Relaxed structures: Pm-3m YB6(111) on Fm-3m Cu(111)

4 cells of YB6(111) on 21 of Cu(111), with [1-10] along [4-51]; the film is strained by +0.1% and +0.1% in the plane and +0.1% along its normal. The learned potential PET-MAD placed the film on the substrate, for up to three pairs of terminations. DFT then relaxed up to 6 Å on each side of the interface, with the rest of the substrate held and the rest of the film rigid, and the same atoms of each slab alone.

The interface (120 B, 126 Cu and 20 Y atoms), relaxed in r2SCAN+rVV10:
266
Lattice="-3.7859 10.929 0 -7.5718 -8.7432 0 0 0 35.84" pbc="T T F"
Cu -7.571 -5.834 6.855
Cu -8.833 -3.648 6.855
Cu -6.309 -3.648 6.855
Cu -3.785 -3.648 6.855
Cu -7.571 -1.462 6.855
Cu -5.047 -1.462 6.855
Cu -2.523 -1.462 6.855
Cu -8.833 0.724 6.855
Cu -6.309 0.724 6.855
Cu -3.785 0.724 6.855
Cu -1.261 0.724 6.855
Cu -10.095 2.91 6.855
Cu -7.571 2.91 6.855
Cu -5.047 2.91 6.855
Cu -2.523 2.909 6.855
Cu -8.833 5.095 6.855
Cu -6.309 5.095 6.855
Cu -3.785 5.095 6.855
Cu -5.047 7.281 6.855
Cu -2.523 7.281 6.855
Cu -3.785 9.467 6.855
Cu -7.572 -7.291 8.882
Cu -6.31 -5.106 8.882
Cu -7.572 -2.92 8.882
Cu -5.048 -2.92 8.882
Cu -8.834 -0.734 8.882
Cu -6.31 -0.734 8.882
Cu -3.786 -0.734 8.882
Cu -1.262 -0.734 8.882
Cu -10.096 1.452 8.882
Cu -7.572 1.452 8.882
Cu -5.048 1.452 8.882
Cu -2.524 1.452 8.882
Cu -8.834 3.638 8.882
Cu -6.31 3.638 8.882
Cu -3.786 3.638 8.882
Cu -1.262 3.638 8.882
Cu -7.572 5.824 8.882
Cu -5.048 5.824 8.882
Cu -2.524 5.824 8.882
Cu -6.31 8.009 8.882
Cu -3.786 8.009 8.882
Cu -6.305 -6.555 10.915
Cu -7.567 -4.369 10.915
Cu -5.043 -4.369 10.915
Cu -8.829 -2.184 10.915
Cu -6.305 -2.184 10.915
Cu -3.781 -2.184 10.915
Cu -10.091 0.002 10.915
Cu -7.567 0.002 10.915
Cu -5.043 0.002 10.915
Cu -2.519 0.002 10.915
Cu -11.353 2.188 10.915
Cu -8.829 2.188 10.915
Cu -6.305 2.188 10.915
Cu -3.781 2.188 10.915
Cu -1.257 2.188 10.915
Cu -7.567 4.374 10.915
Cu -5.043 4.374 10.915
Cu -2.519 4.374 10.915
Cu -6.305 6.559 10.915
Cu -3.781 6.56 10.915
Cu -5.043 8.745 10.915
Cu -7.549 -5.821 12.925
Cu -8.829 -3.613 12.931
Cu -5.06 2.901 12.929
Cu -2.51 2.906 12.929
Cu -3.808 5.106 12.933
Cu -2.535 7.318 12.929
Cu -3.797 -3.656 12.965
Cu -6.326 -3.632 12.969
Cu -2.5 -1.454 12.962
Cu -7.566 -1.437 12.975
Cu -5.058 -1.429 12.963
Cu -6.322 0.742 12.994
Cu -3.777 0.746 12.967
Cu -1.257 0.726 12.976
Cu -8.837 0.758 12.993
Cu -10.079 2.914 12.99
Cu -7.587 2.913 12.992
Cu -8.834 5.097 12.992
Cu -6.324 5.109 12.979
Cu -5.044 7.28 12.97
Cu -3.776 9.49 12.994
Cu -8.775 -5.071 14.89
Cu -3.788 3.594 14.892
Cu -2.563 5.873 14.896
Cu -7.525 -7.234 14.976
Cu -6.291 -5.065 15.027
Cu -5.086 -2.873 14.96
Cu -8.887 -0.711 14.98
Cu -3.731 -0.705 14.962
Cu -5.025 1.436 15.032
Cu -2.476 1.46 15.05
Cu -6.285 3.591 14.98
Cu -6.316 7.965 14.964
Cu -3.815 8.019 15.03
Cu -7.584 -2.867 15.058
Cu -6.336 -0.693 15.076
Cu -1.218 -0.708 15.073
Cu -7.598 1.447 15.116
Cu -10.092 1.497 15.118
Cu -8.798 3.631 15.116
Cu -7.576 5.793 15.08
Cu -5.069 5.801 15.059
Cu -2.512 4.378 16.749
Cu -3.788 -2.181 16.876
Cu -8.986 -2.259 16.997
Cu -1.246 2.364 16.988
Cu -4.887 4.286 16.992
Cu -7.571 -8.509 17.128
Cu -6.116 -6.404 17.103
Cu -7.564 -4.313 17.092
Cu -5.007 -4.243 17.052
Cu -7.768 -0.106 17.125
Cu -4.96 -0.089 17.054
Cu -10.316 0.097 17.106
Cu -6.274 1.954 17.111
Cu -3.737 2.163 17.089
Cu -7.359 4.264 17.127
Cu -3.829 6.54 17.096
Cu -5.172 8.727 17.052
Cu -6.352 -2.138 17.209
Cu -2.467 0.021 17.192
Cu -6.324 6.511 17.203
Cu -8.833 2.193 17.355
B -7.409 -5.687 18.744
B -2.958 -2.777 18.739
B -4.717 -2.566 18.738
B -3.657 -1.164 18.738
B -5.006 2.723 18.745
B -2.714 7.366 18.742
B -6.799 -7.308 18.86
B -8.539 -1.573 18.856
B -9.185 -0.033 18.859
B -0.89 1.654 18.858
B -6.721 2.999 18.865
B -5.705 4.328 18.855
Y -2.534 4.367 19.47
Y -6.373 0.11 19.582
Y -8.261 5.358 19.579
Y -4.314 9.853 19.582
B -7.167 -4.326 19.744
B -4.013 6.894 19.747
B -5.964 -2.995 19.751
B -7.661 -2.603 19.785
B -3.402 0.128 19.752
B -2.213 1.398 19.794
B -3.954 1.831 19.75
B -5.262 5.606 19.786
B -5.767 7.271 19.752
B -9.027 1.21 19.91
B -7.879 2.521 19.917
B -9.593 2.856 19.912
B -6.182 -3.99 21.194
B -7.896 -3.622 21.194
B -6.706 -2.328 21.218
B -2.453 0.425 21.224
B -4.155 0.804 21.199
B -2.979 2.101 21.203
B -4.264 5.909 21.198
B -5.98 6.291 21.22
B -4.802 7.576 21.197
Y -3.776 -2.173 21.271
B -8.077 1.53 21.327
B -9.784 1.865 21.325
B -8.643 3.177 21.326
Y -7.618 -6.552 21.422
Y -9.425 -1.115 21.412
Y -5.659 3.347 21.429
B -5.179 -4.813 22.199
B -9.14 -4.037 22.186
B -6.481 -1.015 22.201
B -1.427 -0.432 22.2
B -5.369 0.341 22.2
B -7.075 0.636 22.238
B -11.058 1.443 22.236
B -2.712 3.384 22.191
B -8.371 4.489 22.239
B -3.286 5.035 22.188
B -7.235 5.829 22.198
B -4.594 8.854 22.202
B -5.357 -5.779 23.638
B -4.227 -4.461 23.622
B -1.594 -1.429 23.622
B -5.535 -0.664 23.621
B -7.247 -0.357 23.636
B -0.472 -0.104 23.638
B -6.115 0.972 23.639
B -1.761 3.713 23.614
B -3.475 4.045 23.615
B -7.424 4.834 23.635
B -2.331 5.361 23.615
B -3.672 9.182 23.637
Y -6.941 -3.278 24.123
Y -3.155 1.094 24.123
Y -8.834 2.187 24.123
Y -5.048 6.558 24.123
B -7.761 -7.54 24.574
B -6.624 -6.23 24.576
B -8.328 -5.9 24.575
B -3.975 -3.168 24.574
B -9.654 -2.076 24.574
B -2.838 -1.859 24.576
B -4.542 -1.529 24.575
B -8.517 -0.766 24.576
B -10.221 -0.436 24.575
B -5.868 2.296 24.574
B -4.731 3.606 24.576
B -6.435 3.936 24.575
B -6.804 -7.221 25.985
B -7.381 -5.561 25.983
B -3.018 -2.849 25.985
B -4.746 -2.515 25.983
B -8.697 -1.756 25.985
B -3.595 -1.189 25.983
B -9.274 -0.096 25.983
B -0.96 1.856 25.983
B -4.911 2.616 25.985
B -6.639 2.949 25.983
B -5.488 4.275 25.983
B -2.853 7.321 25.983
Y -6.305 0.001 26.422
Y -2.519 4.373 26.422
Y -8.198 5.466 26.422
Y -4.412 9.837 26.422
B -7.128 -4.255 26.919
B -6.001 -2.954 26.92
B -7.692 -2.627 26.921
B -3.342 0.117 26.919
B -9.021 1.209 26.919
B -2.215 1.418 26.92
B -3.906 1.744 26.921
B -7.894 2.511 26.92
B -9.585 2.837 26.921
B -5.235 5.581 26.919
B -4.108 6.882 26.92
B -5.799 7.209 26.921
B -6.191 -3.924 28.375
B -7.872 -3.601 28.376
B -6.753 -2.311 28.377
B -2.405 0.447 28.375
B -4.086 0.771 28.376
B -8.084 1.54 28.375
B -9.765 1.864 28.376
B -2.967 2.061 28.377
B -8.646 3.153 28.377
B -4.298 5.912 28.375
B -5.979 6.235 28.376
B -4.86 7.525 28.377
Y -7.576 -6.554 28.516
Y -3.79 -2.183 28.516
Y -9.469 -1.09 28.516
Y -5.683 3.282 28.516
B -5.114 -4.861 29.097
B -6.482 -0.908 29.102
B -1.328 -0.489 29.097
B -5.432 0.3 29.104
B -7.007 0.603 29.097
B -2.696 3.463 29.102
B -8.375 4.556 29.102
B -1.646 4.672 29.104
B -3.221 4.975 29.097
B -7.325 5.765 29.104
B -4.589 8.928 29.102
B -3.539 10.136 29.104

The strained slab of Pm-3m YB6(111) alone (120 B and 20 Y atoms), relaxed in r2SCAN+rVV10:
140
Lattice="-3.7859 10.929 0 -7.5718 -8.7432 0 0 0 23.04" pbc="T T F"
B -6.864 -7.145 6.446
B -7.39 -5.626 6.448
B -3.078 -2.773 6.446
B -4.656 -2.471 6.448
B -8.757 -1.68 6.446
B -3.604 -1.254 6.448
B -9.283 -0.161 6.448
B -0.87 1.901 6.448
B -4.971 2.692 6.446
B -6.549 2.994 6.448
B -5.497 4.21 6.448
B -2.763 7.365 6.448
Y -6.31 0.013 7.044
Y -2.524 4.385 7.044
Y -8.203 5.478 7.044
Y -4.417 9.849 7.044
B -7.124 -4.235 7.219
B -5.993 -2.933 7.22
B -7.689 -2.607 7.22
B -3.338 0.136 7.219
B -9.017 1.229 7.219
B -2.207 1.438 7.22
B -3.903 1.765 7.22
B -7.886 2.531 7.22
B -9.582 2.858 7.22
B -5.231 5.601 7.219
B -4.1 6.903 7.22
B -5.796 7.229 7.22
B -6.177 -3.917 8.668
B -7.885 -3.588 8.667
B -6.746 -2.273 8.665
B -2.391 0.455 8.668
B -4.099 0.784 8.667
B -8.07 1.548 8.668
B -9.778 1.877 8.667
B -2.96 2.098 8.665
B -8.639 3.191 8.665
B -4.285 5.919 8.668
B -5.992 6.249 8.667
B -4.853 7.563 8.665
Y -7.565 -6.537 9.208
Y -3.779 -2.165 9.208
Y -9.458 -1.072 9.208
Y -5.672 3.299 9.208
B -5.179 -4.787 9.627
B -9.135 -4.025 9.626
B -6.496 -0.974 9.623
B -1.393 -0.415 9.627
B -5.349 0.347 9.626
B -7.072 0.678 9.627
B -11.027 1.44 9.626
B -2.71 3.397 9.623
B -8.389 4.49 9.623
B -3.286 5.049 9.627
B -7.242 5.811 9.626
B -4.603 8.862 9.623
B -5.363 -5.781 11.044
B -4.224 -4.468 11.044
B -1.577 -1.409 11.044
B -5.545 -0.645 11.043
B -7.256 -0.316 11.044
B -0.438 -0.096 11.044
B -6.117 0.997 11.044
B -1.759 3.727 11.043
B -3.47 4.055 11.044
B -7.437 4.82 11.043
B -2.331 5.368 11.044
B -3.652 9.191 11.043
Y -6.938 -3.269 11.527
Y -3.152 1.102 11.527
Y -8.831 2.195 11.527
Y -5.045 6.567 11.527
B -7.758 -7.532 11.978
B -6.621 -6.222 11.979
B -8.325 -5.892 11.978
B -3.972 -3.16 11.978
B -9.651 -2.067 11.978
B -2.836 -1.85 11.979
B -4.539 -1.52 11.978
B -8.514 -0.757 11.979
B -10.218 -0.427 11.978
B -5.865 2.304 11.978
B -4.729 3.614 11.979
B -6.432 3.944 11.978
B -6.802 -7.212 13.389
B -7.378 -5.552 13.387
B -3.016 -2.84 13.389
B -4.743 -2.507 13.387
B -8.694 -1.748 13.389
B -3.592 -1.181 13.387
B -9.271 -0.088 13.387
B -0.957 1.865 13.387
B -4.909 2.624 13.389
B -6.636 2.958 13.387
B -5.485 4.284 13.387
B -2.85 7.329 13.387
Y -6.302 0.01 13.826
Y -2.516 4.381 13.826
Y -8.195 5.474 13.826
Y -4.409 9.846 13.826
B -7.125 -4.247 14.323
B -5.998 -2.945 14.324
B -7.689 -2.619 14.325
B -3.34 0.125 14.323
B -9.018 1.218 14.323
B -2.212 1.426 14.324
B -3.903 1.753 14.325
B -7.891 2.519 14.324
B -9.582 2.846 14.325
B -5.233 5.59 14.323
B -4.105 6.891 14.324
B -5.796 7.217 14.325
B -6.188 -3.916 15.778
B -7.869 -3.592 15.78
B -6.75 -2.303 15.781
B -2.402 0.456 15.778
B -4.083 0.779 15.78
B -8.081 1.549 15.778
B -9.762 1.872 15.78
B -2.964 2.069 15.781
B -8.643 3.162 15.781
B -4.295 5.92 15.778
B -5.976 6.244 15.78
B -4.857 7.534 15.781
Y -7.574 -6.546 15.92
Y -3.788 -2.174 15.92
Y -9.466 -1.081 15.92
Y -5.681 3.29 15.92
B -5.111 -4.853 16.501
B -6.479 -0.9 16.505
B -1.325 -0.481 16.501
B -5.429 0.309 16.508
B -7.004 0.612 16.501
B -2.693 3.472 16.505
B -8.372 4.565 16.505
B -1.643 4.68 16.508
B -3.218 4.984 16.501
B -7.322 5.773 16.508
B -4.586 8.936 16.505
B -3.536 10.145 16.508
